Relaxed structures from a DFT study of gaseous SiHClI; name: chloroiodosilyl radical

They can include metastable forms and fragments. An ion may have rearranged or come apart. Learned potentials proposed many of the starting structures.

The neutral form of SiHClI (1 Cl, 1 H, 1 I and 1 Si atoms, doublet), relaxed in ωB97X-D3(BJ):
4
pbc="F F F"
Si -0.352 -0.055 -0.404
H 0.69 -0.844 -1.109
Cl 0.321 1.875 -0.288
I -0.659 -0.976 1.801

The cation of SiHClI (1 Cl, 1 H, 1 I and 1 Si atoms, charge +1, singlet), relaxed in ωB97X-D3(BJ):
4
pbc="F F F"
Si 0.066 -0.054 -0.137
H 0.481 -0.925 -1.241
Cl 0.647 1.81 -0.233
I -1.194 -0.831 1.611

The anion of SiHClI (1 Cl, 1 H, 1 I and 1 Si atoms, charge -1, singlet), relaxed in ωB97X-D3(BJ):
4
pbc="F F F"
Si -0.574 -0.024 -0.624
H 0.706 -0.776 -0.966
Cl 0.474 1.854 -0.18
I -0.606 -1.054 1.771
